Relaxed structures: Al0.125Ga0.875Sb/In0.125Al0.875As0.5625Sb0.4375 on GaSb(001)

Each layer is strained to the substrate's lattice, and an alloy is one quasirandom cell.

A superlattice of the two layers (Al24As15Ga20In4Sb33), relaxed in r2SCAN:
96
Lattice="8.6394 0 0 0 8.6394 0 0 0 35.6057" pbc="T T T"
Al 0.023 0.015 0.663
Ga 0.053 4.325 0.751
Ga 4.275 4.402 0.84
Ga 4.303 8.572 0.764
Sb 6.501 8.62 2.237
Sb 2.143 0.012 2.288
Sb 6.502 4.353 2.267
Sb 2.142 4.324 2.368
Al 6.482 2.158 3.781
Ga 2.135 6.508 3.847
Ga 6.508 6.494 3.817
Ga 2.16 2.146 3.854
Sb 4.328 6.489 5.34
Sb 4.33 2.157 5.357
Sb 8.631 2.155 5.364
Sb 8.634 6.491 5.388
Ga 8.636 0.008 6.909
Ga 4.321 4.326 6.88
Ga 8.638 4.317 6.899
Ga 4.323 8.638 6.892
Sb 2.161 0.002 8.426
Sb 6.478 0.002 8.43
Sb 2.165 4.319 8.424
Sb 6.474 4.319 8.427
Ga 2.16 2.159 9.962
Ga 6.479 2.157 9.96
Ga 2.159 6.48 9.956
Ga 6.48 6.482 9.955
Sb 4.322 2.144 11.489
Sb 8.636 2.159 11.502
Sb 4.321 6.493 11.483
Sb 8.637 6.476 11.492
Ga 4.331 4.32 12.979
Ga 8.627 4.324 13.03
Ga 4.317 8.635 13.047
Al 8.637 8.63 13.059
Sb 2.186 4.322 14.504
Sb 6.449 4.317 14.556
Sb 2.172 8.63 14.603
Sb 6.463 8.628 14.605
Ga 2.183 2.203 16.069
Al 6.449 2.171 16.137
Ga 2.197 6.428 16.093
Ga 6.438 6.454 16.123
Sb 0.035 2.265 17.588
Sb 0.011 6.35 17.569
Sb 4.273 2.176 17.686
Sb 4.301 6.448 17.714
In 0.115 8.612 19.147
Al 4.181 0.007 19.221
Al 0.019 4.317 19.269
Al 4.303 4.295 19.305
As 6.502 4.237 20.6
As 2.144 4.334 20.645
Sb 6.414 0.082 20.652
As 2.222 8.62 20.731
Al 2.094 2.177 21.975
Al 2.16 6.458 22.042
Al 6.586 2.274 22.114
In 6.478 6.387 22.167
As 0.074 2.178 23.445
Sb 4.284 2.183 23.501
As 0.151 6.467 23.505
As 4.164 6.457 23.518
Al 0.125 0.001 24.796
Al 0.138 4.32 24.809
Al 4.171 4.435 24.924
Al 4.187 8.521 24.908
As 2.125 4.344 26.293
Sb 6.498 4.359 26.255
As 2.118 8.607 26.308
Sb 6.511 8.589 26.276
Al 2.159 2.179 27.563
Al 2.062 6.444 27.685
Al 6.455 2.164 27.75
Al 6.598 6.46 27.875
Sb 4.238 2.172 29.226
Sb 0.056 2.256 29.152
As 0.068 6.359 29.174
Sb 4.271 6.469 29.245
In 0.137 8.541 30.648
Al 0.056 4.414 30.719
Al 4.155 0.008 30.769
Al 4.278 4.315 30.82
As 6.522 4.278 32.031
Sb 6.424 0.075 32.134
As 2.131 4.361 32.173
As 2.208 8.616 32.29
Al 2.065 2.201 33.496
Al 6.611 2.31 33.533
In 6.473 6.381 33.649
Al 2.168 6.455 33.605
As 0.028 2.202 34.939
Sb 4.323 2.211 34.939
As 4.207 6.448 35.046
As 0.118 6.463 35.019
